Relaxed crystal structures

Y2PtTe2 (Pnma), relaxed in r2SCAN+rVV10:
{"group": "Pnma", "cell": {"a": 11.424, "b": 4.08, "c": 11.741}, "sites": [["Y", "4c", 1.015, 0.25, 0.3098], ["Y", "4c", 0.2904, 0.25, 0.4854], ["Te", "4c", 0.0374, 0.25, 0.8776], ["Pt", "4c", 0.9097, 0.25, 0.5336], ["Te", "4c", 0.2505, 0.25, 0.1806]]}

K2Pt2Te (Fmmm), relaxed in r2SCAN+rVV10:
{"group": "Fmmm", "cell": {"a": 5.713, "b": 8.714, "c": 11.152}, "sites": [["K", "8i", 0, 0, 0.3211], ["Pt", "8e", 0.25, 0.25, 0], ["Te", "4a", 0, 0, 0]]}

La4Pt2ThTe8 (I-4), relaxed in r2SCAN+rVV10:
{"group": "I-4", "cell": {"a": 9.857, "c": 9.609}, "sites": [["La", "8g", 0.3605, 0.7458, 0.8783], ["Th", "2a", 0, 0, 0], ["Pt", "2b", 0, 0, 0.5], ["Pt", "2c", 0, 0.5, 0.25], ["Te", "8g", 0.0686, 0.8228, 0.7136], ["Te", "8g", 0.3157, 0.0715, 0.9505]]}

La4Pd2ThTe8 (I-4), relaxed in r2SCAN+rVV10:
{"group": "I-4", "cell": {"a": 9.845, "c": 9.641}, "sites": [["La", "8g", 0.3585, 0.745, 0.8789], ["Th", "2a", 0, 0, 0], ["Pd", "2b", 0, 0, 0.5], ["Pd", "2c", 0, 0.5, 0.25], ["Te", "8g", 0.0701, 0.8223, 0.7116], ["Te", "8g", 0.3133, 0.0723, 0.9464]]}

La4Ni2ThTe8 (I-4), relaxed in r2SCAN+rVV10:
{"group": "I-4", "cell": {"a": 9.764, "c": 9.408}, "sites": [["La", "8g", 0.3643, 0.746, 0.8809], ["Th", "2a", 0, 0, 0], ["Ni", "2b", 0, 0, 0.5], ["Ni", "2c", 0, 0.5, 0.25], ["Te", "8g", 0.07, 0.83, 0.7069], ["Te", "8g", 0.3226, 0.0703, 0.9453]]}

La4Pd2HfTe8 (I-4), relaxed in r2SCAN+rVV10:
{"group": "I-4", "cell": {"a": 9.721, "c": 9.553}, "sites": [["La", "8g", 0.3568, 0.7446, 0.8797], ["Hf", "2a", 0, 0, 0], ["Pd", "2b", 0, 0, 0.5], ["Pd", "2c", 0, 0.5, 0.25], ["Te", "8g", 0.0687, 0.8259, 0.7194], ["Te", "8g", 0.3024, 0.0678, 0.9481]]}

Ac4Pd2ThTe8 (I-4), relaxed in r2SCAN+rVV10:
{"group": "I-4", "cell": {"a": 10.086, "c": 9.789}, "sites": [["Ac", "8g", 0.3598, 0.7462, 0.8804], ["Th", "2a", 0, 0, 0], ["Pd", "2b", 0, 0, 0.5], ["Pd", "2c", 0, 0.5, 0.25], ["Te", "8g", 0.0713, 0.8286, 0.7147], ["Te", "8g", 0.3127, 0.0706, 0.948]]}

Ac2Te3 (Pnma), relaxed in r2SCAN+rVV10:
{"group": "Pnma", "cell": {"a": 12.867, "b": 4.682, "c": 12.44}, "sites": [["Ac", "4c", 0.9889, 0.25, 0.3126], ["Ac", "4c", 0.306, 0.25, 0.5042], ["Te", "4c", 0.0463, 0.25, 0.8759], ["Te", "4c", 0.879, 0.25, 0.5564], ["Te", "4c", 0.2286, 0.25, 0.2034]]}

La4Pd2ThTe8 (P21), relaxed in r2SCAN+rVV10:
{"group": "P2_1", "cell": {"a": 9.8, "b": 9.659, "c": 9.885, "beta": 89.57}, "sites": [["Th", "2a", 0.496, 0.878, 0.1071], ["La", "2a", 0.0049, 0.8807, 0.3935], ["La", "2a", 0.3923, 0.1249, 0.4956], ["La", "2a", 0.1038, 0.1249, 0.0035], ["La", "2a", 0.7524, 0.0008, 0.7467], ["Pd", "2a", 0.7407, 0.504, 0.7581], ["Pd", "2a", 0.2578, 0.2538, 0.7532], ["Te", "2a", 0.5555, 0.7067, 0.822], ["Te", "2a", 0.928, 0.7069, 0.68], ["Te", "2a", 0.6768, 0.2965, 0.5758], ["Te", "2a", 0.8158, 0.2977, 0.9359], ["Te", "2a", 0.8178, 0.9483, 0.0635], ["Te", "2a", 0.6775, 0.9503, 0.4323], ["Te", "2a", 0.4373, 0.0569, 0.8282], ["Te", "2a", 0.0699, 0.058, 0.6775]]}

La4Pd2ThTe8 (C2), relaxed in r2SCAN+rVV10:
{"group": "I2", "cell": {"a": 9.669, "b": 9.894, "c": 9.705, "beta": 90.56}, "sites": [["Th", "2a", 0, 0, 0], ["La", "4c", 0.7471, 0.8626, 0.3743], ["La", "4c", 0.6189, 0.1085, 0.7426], ["Pd", "4c", 0.761, 0.8669, 0.8855], ["Te", "4c", 0.819, 0.6839, 0.0846], ["Te", "4c", 0.9248, 0.2804, 0.8278], ["Te", "4c", 0.0741, 0.9295, 0.3278], ["Te", "4c", 0.6784, 0.0441, 0.0815]]}

La4Pd2ThTe8 (Pm), relaxed in r2SCAN+rVV10:
{"group": "Pm", "cell": {"a": 12.798, "b": 8.958, "c": 12.467, "beta": 89.77}, "sites": [["La", "1b", 0.989, 0.5, 0.313], ["Th", "1a", 0.482, 0, 0.1907], ["La", "1b", 0.4768, 0.5, 0.1863], ["Th", "2c", 0.014, 0.248, 0.6841], ["La", "2c", 0.5109, 0.2509, 0.8142], ["La", "1a", 0.2875, 0, 0.487], ["La", "1b", 0.2878, 0.5, 0.4914], ["La", "1a", 0.8137, 0, 1.0201], ["La", "1b", 0.8105, 0.5, 1.011], ["La", "2c", 0.693, 0.246, 0.4996], ["La", "2c", 0.1857, 0.2487, 0.023], ["Pd", "1a", 0.8852, 0, 0.7706], ["Pd", "1b", 0.8869, 0.5, 0.7679], ["Pd", "1a", 0.3782, 0, 0.7336], ["Pd", "1b", 0.3768, 0.5, 0.7318], ["Pd", "2c", 0.6169, 0.243, 0.2684], ["Te", "1a", 0.0642, 0, 0.874], ["Te", "1b", 0.0673, 0.5, 0.8682], ["Te", "1a", 0.5576, 0, 0.6272], ["Te", "1b", 0.5568, 0.5, 0.6252], ["Te", "2c", 0.9538, 0.2536, 0.1272], ["Te", "2c", 0.4409, 0.2494, 0.3797], ["Te", "1a", 0.879, 0, 0.5565], ["Te", "1b", 0.8748, 0.5, 0.5536], ["Te", "1a", 0.3689, 0, 0.9526], ["Te", "1b", 0.3649, 0.5, 0.9493], ["Te", "2c", 0.1065, 0.2468, 0.4436], ["Te", "2c", 0.6165, 0.2472, 0.0529], ["Te", "1a", 0.2347, 0, 0.2101], ["Te", "1b", 0.2238, 0.5, 0.2095], ["Te", "1a", 0.7388, 0, 0.3013], ["Te", "1b", 0.731, 0.5, 0.3003], ["Te", "2c", 0.7704, 0.251, 0.8125], ["Te", "2c", 0.2644, 0.2479, 0.687]]}

La4Pd2ThTe8 (P2), relaxed in r2SCAN+rVV10:
{"group": "P2", "cell": {"a": 9.796, "b": 9.655, "c": 9.886, "beta": 89.54}, "sites": [["Th", "2e", 0.7459, 0.878, 0.3553], ["La", "2e", 0.2456, 0.3771, 0.8576], ["La", "2e", 0.6447, 0.1227, 0.7491], ["La", "2e", 0.1445, 0.6223, 0.2429], ["La", "1a", 0, 0.0018, 0], ["La", "1d", 0.5, 0.4956, 0.5], ["Pd", "1a", 0, 0.5028, 0], ["Pd", "1d", 0.5, 1.0001, 0.5], ["Pd", "1c", 0.5, 0.2502, 0], ["Pd", "1b", 0, 0.7527, 0.5], ["Te", "2e", 0.8172, 0.7094, 0.074], ["Te", "2e", 0.311, 0.1997, 0.5682], ["Te", "2e", 0.9291, 0.2947, 0.82], ["Te", "2e", 0.433, 0.795, 0.319], ["Te", "2e", 0.0692, 0.9478, 0.3167], ["Te", "2e", 0.5713, 0.4462, 0.8145], ["Te", "2e", 0.6818, 0.0517, 0.0773], ["Te", "2e", 0.1855, 0.5595, 0.5735]]}
